Relaxed point defects in Bi2MgTiO6 (R3)

Each is one defect in a periodic cell, named by the atoms that it adds and removes. Nearby atoms may have rearranged, and its site needn't be the most stable one. Unless it was free, the lattice is the bulk crystal's, which may come from another functional.

One interstitial Li atom (Bi12LiMg6O36Ti6, charge +1), relaxed in r2SCAN:
61
Lattice="5.5895 -6.4541 -4.66 -2.7947 8.0677 -4.66 5.5895 6.4541 4.66" pbc="T T T"
O 3.073 -0.013 -7.656
O 4.024 2.692 -7.637
Bi 2.757 4.924 -6.773
Mg 2.805 1.619 -6.277
O 5.136 -1.453 -5.295
O 4.53 1.138 -5.272
O 7.187 5.843 -5.29
O 2.359 3.326 -5.218
O 4.261 5.22 -5.235
O 1.693 5.937 -5.219
Bi 0.081 3.161 -4.743
Bi 5.499 3.191 -4.657
Li 5.761 -4.504 -4.289
Ti 5.568 -0.009 -3.865
Ti 8.34 4.691 -3.859
Ti 2.786 4.876 -3.787
O 0.366 1.716 -3.095
O 6.817 -1.134 -2.963
O 3.998 -0.547 -2.98
O 5.9 1.627 -2.977
O 4.042 3.699 -2.978
O 6.791 4.248 -2.955
O 3.156 6.508 -2.96
O 3.955 9.184 -3.009
O 3.068 -3.18 -2.943
O 1.219 4.36 -2.923
O 1.276 8.597 -2.93
O 6.785 8.633 -2.89
Bi 5.67 6.494 -2.304
Bi 2.742 11.225 -2.323
Bi 2.781 1.597 -2.232
Bi 8.337 1.631 -2.214
Bi 0.029 6.472 -2.248
Mg -0.035 3.294 -1.672
Mg 2.837 -1.612 -1.596
Mg 8.337 -1.602 -1.553
Mg 5.556 3.253 -1.537
Mg 2.831 8.051 -1.54
O 4.611 7.633 -0.682
O 2.457 0.095 -0.591
O 7.95 0.146 -0.6
O 4.258 2.026 -0.593
O 9.825 2.123 -0.611
O 1.615 2.66 -0.594
O 7.253 2.729 -0.606
O 5.128 5.025 -0.63
O 1.516 6.811 -0.605
O 7.119 6.794 -0.648
O 2.471 9.816 -0.628
O 4.115 12.003 -0.625
Bi 3.02 13.95 -0.233
Bi 5.606 0.078 0.009
Bi 2.772 4.83 0.007
Bi 8.378 4.801 -0.032
Ti 5.578 6.436 0.743
Ti 2.8 1.583 0.83
Ti 8.426 1.611 0.806
O 3.976 5.947 1.647
O 4.06 10.189 1.646
O 3.141 3.256 1.682
O 6.816 5.416 1.696

One interstitial Li atom (Bi12LiMg6O36Ti6, charge -1), loosely relaxed in r2SCAN:
61
Lattice="5.5895 -6.4541 -4.66 -2.7947 8.0677 -4.66 5.5895 6.4541 4.66" pbc="T T T"
O 3.141 -0.157 -7.366
O 4.107 2.736 -7.446
Bi 2.818 4.967 -6.779
Mg 2.83 1.617 -6.231
O 5.246 -1.483 -5.283
O 7.187 5.898 -5.315
O 4.553 1.095 -5.242
O 2.416 3.361 -5.169
O 4.281 5.291 -5.209
O 1.678 5.947 -5.237
Bi 5.614 3.262 -4.657
Li 5.419 -4.946 -3.876
Ti 5.567 0.004 -3.881
Ti 2.8 4.84 -3.778
Ti 8.417 4.926 -3.837
O 3.199 -3.177 -3.06
O 0.411 1.754 -3.069
O 4.022 -0.515 -2.981
O 5.933 1.661 -2.982
O 6.78 4.307 -3.005
O 3.142 6.516 -2.954
O 1.268 8.58 -3.003
O 3.956 9.185 -3.006
O 6.782 -1.145 -2.942
O 4.06 3.758 -2.923
O 1.231 4.36 -2.903
O 6.779 8.729 -2.818
Bi 2.877 1.604 -2.25
Bi 8.335 1.674 -2.275
Bi -0.024 6.444 -2.253
Bi 2.67 11.169 -2.307
Bi 5.64 6.519 -2.191
Mg 2.822 -1.668 -1.657
Mg 8.313 -1.566 -1.573
Mg 0.011 3.239 -1.607
Mg 5.576 3.281 -1.542
Mg 2.801 8.053 -1.545
O 2.445 0.076 -0.692
O 9.896 1.979 -0.663
O 4.103 11.933 -0.663
O 7.95 0.19 -0.629
O 4.304 2.021 -0.609
O 1.618 2.551 -0.572
O 7.303 2.787 -0.636
O 5.114 5.021 -0.601
O 1.536 6.826 -0.587
O 7.094 6.869 -0.566
O 4.548 7.65 -0.606
O 2.342 9.79 -0.644
Bi 8.373 4.822 -0.135
Bi 5.656 9.602 -0.065
Bi 5.537 0.034 0.008
Bi 2.765 4.875 -0.043
Ti 2.701 1.599 0.814
Ti 8.39 1.605 0.8
Ti 5.605 6.421 0.906
O 6.961 5.201 1.504
O 3.809 5.943 1.575
O 4.078 10.174 1.589
O 3.109 3.257 1.665
Bi 5.693 6.156 3.818

One interstitial Li atom (Bi12LiMg6O36Ti6, atomic moments summing to 0.8 μB), loosely relaxed in r2SCAN:
61
Lattice="5.5895 -6.4541 -4.66 -2.7947 8.0677 -4.66 5.5895 6.4541 4.66" pbc="T T T"
O 3.168 0.016 -7.711
O 4.007 2.652 -7.626
Bi 2.899 4.842 -6.666
Mg 2.832 1.564 -6.239
O 5.202 -1.586 -5.264
O 4.53 1.018 -5.278
O 7.337 5.991 -5.324
O 2.45 3.304 -5.199
O 4.358 5.283 -5.167
O 1.692 5.88 -5.209
Bi 5.59 3.229 -4.643
Li 5.513 -3.24 -4.443
Ti 8.401 4.813 -3.91
Ti 5.567 0.003 -3.85
Ti 2.794 4.846 -3.732
O 3.256 -3.113 -3.073
O 6.828 -1.109 -2.959
O 3.986 -0.487 -2.968
O 5.932 1.648 -2.975
O 6.765 4.323 -3.02
O 1.224 8.526 -2.986
O 6.902 8.537 -3.017
O 3.917 9.19 -3.019
O 0.408 1.513 -2.937
O 4.07 3.73 -2.933
O 3.156 6.524 -2.942
O 1.31 4.383 -2.819
Bi 0.031 6.414 -2.251
Bi 5.589 6.426 -2.31
Bi 2.759 1.582 -2.244
Bi 8.365 1.642 -2.218
Mg -0.007 3.188 -1.952
Mg 2.807 -1.626 -1.601
Mg 8.399 -1.56 -1.551
Mg 5.559 3.238 -1.533
Mg 2.769 8.075 -1.548
O 5.112 5.009 -0.667
O 7.064 6.83 -0.662
O 4.548 7.649 -0.658
O 2.302 9.83 -0.657
O 4.29 11.595 -0.718
O 2.38 0.1 -0.632
O 7.981 0.173 -0.586
O 4.262 2.006 -0.574
O 9.918 2.052 -0.64
O 1.609 2.674 -0.579
O 7.301 2.766 -0.6
O 1.512 6.806 -0.596
Bi 5.601 9.672 -0.472
Bi 8.38 4.822 -0.077
Bi 5.573 0.047 0.012
Bi 2.767 4.855 -0.014
Ti 2.758 1.598 0.806
Ti 5.608 6.46 0.761
Ti 8.404 1.63 0.868
O 6.841 5.271 1.609
O 3.974 5.915 1.619
O 3.07 3.232 1.714
O 3.971 10.185 1.663
Bi 5.515 3.254 2.332
Bi 5.587 6.423 4.606
